Relaxed surfaces of Ga4SnSe7 (Pc)

Miller indices refer to the conventional cell with roughly a = 7.6 Å, b = 6.7 Å, c = 13.0 Å, beta = 106.7°. A slab's termination, or an adsorbate's site, needn't be the most stable one. Unless it was free, the lattice is the bulk crystal's, which may come from another functional.

A (010) slab (16 Ga, 28 Se and 4 Sn atoms), relaxed in r2SCAN+rVV10:
48
Lattice="7.5894 0 0 -3.7692 12.4878 0 0 0 28.789" pbc="T T F"
Se 1.032 9.751 7.23
Ga 0.58 7.882 8.621
Sn -1.982 10.373 8.675
Se -1.648 7.325 9.065
Se 2.536 6.841 9.16
Se 5.587 0.74 9.301
Se 1.828 0.893 9.323
Ga 1.686 10.751 9.271
Se 3.623 10.289 10.618
Ga -0.03 0.242 10.707
Ga 3.65 0.268 10.734
Se -0.226 10.325 10.803
Se 5.903 3.982 11.335
Ga -1.622 6.426 11.336
Se 2.006 3.892 11.436
Ga 2.109 6.311 11.419
Se 4.033 7.35 12.56
Ga 3.987 3.436 12.719
Se 0.229 7.017 12.708
Se 0.243 1.054 12.929
Se 3.811 1.009 13.005
Sn 0.137 3.987 13.449
Se 2.021 10.283 13.811
Ga 5.914 0.126 13.982
Ga 4.029 6.37 14.807
Se 3.906 4.039 14.978
Sn -1.748 10.231 15.34
Se 1.927 7.253 15.784
Se -1.642 7.298 15.86
Se 2.114 0.773 16.081
Ga 2.103 9.68 16.07
Se 5.917 1.106 16.229
Ga 3.994 0.067 17.37
Se 0.122 10.136 17.353
Ga 0.263 0.182 17.453
Se 4.019 10.226 17.454
Se 1.658 4.082 17.986
Ga -1.914 6.486 18.082
Ga 1.765 6.512 18.055
Se 5.508 4.045 18.171
Ga 3.571 4.507 19.518
Se 3.703 6.984 19.488
Se -0.057 7.137 19.466
Se 4.421 0.597 19.629
Se 0.237 1.081 19.724
Sn -0.097 4.129 20.114
Ga 2.465 1.638 20.168
Se 2.917 3.508 21.559

A (100) slab (16 Ga, 28 Se and 4 Sn atoms), relaxed in r2SCAN+rVV10 with the first 16 atoms held:
48
Lattice="6.6773 0 0 0 13.0442 0 0 0 28.0378" pbc="T T F"
Ga 3.845 6.07 11.488
Ga 2.832 12.592 11.488
Se 1.632 5.049 11.761
Se 5.045 11.571 11.761
Se 6.294 2.323 12.636
Se 0.383 8.845 12.636
Ga 0.41 6.515 13.298
Ga 6.267 13.037 13.298
Se 4.844 5.761 13.632
Se 1.833 12.283 13.632
Sn 4.223 2.863 14.406
Sn 2.454 9.385 14.406
Se 1.788 6.504 15.264
Se 4.889 13.026 15.264
Se 6.324 3.413 16.134
Se 0.354 9.935 16.134
Sn 3.929 0.671 7.702
Sn 2.748 7.193 7.702
Se 1.901 4.691 7.877
Se 4.776 11.214 7.877
Se 6.377 1.309 8.838
Se 0.301 7.831 8.838
Ga 0.567 5.507 9.603
Ga 6.11 12.029 9.603
Se 4.962 4.696 9.732
Se 1.716 11.218 9.732
Se 2.881 1.63 10.325
Se 3.796 8.152 10.325
Ga 5.146 2.423 10.569
Ga 1.531 8.945 10.569
Ga 6.23 1.104 16.875
Ga 0.447 7.626 16.875
Se 1.819 0.304 17.012
Se 4.858 6.826 17.012
Se 2.773 3.79 17.481
Se 3.905 10.313 17.481
Ga 4.974 4.54 17.884
Ga 1.704 11.062 17.884
Ga 2.889 1.78 18.709
Ga 3.788 8.302 18.709
Se 5.105 0.716 19.018
Se 1.573 7.238 19.018
Ga 6.548 2.393 20.028
Ga 0.13 8.916 20.028
Se 5.869 4.57 20.077
Se 0.808 11.093 20.077
Se 1.868 1.57 20.844
Se 4.81 8.092 20.844
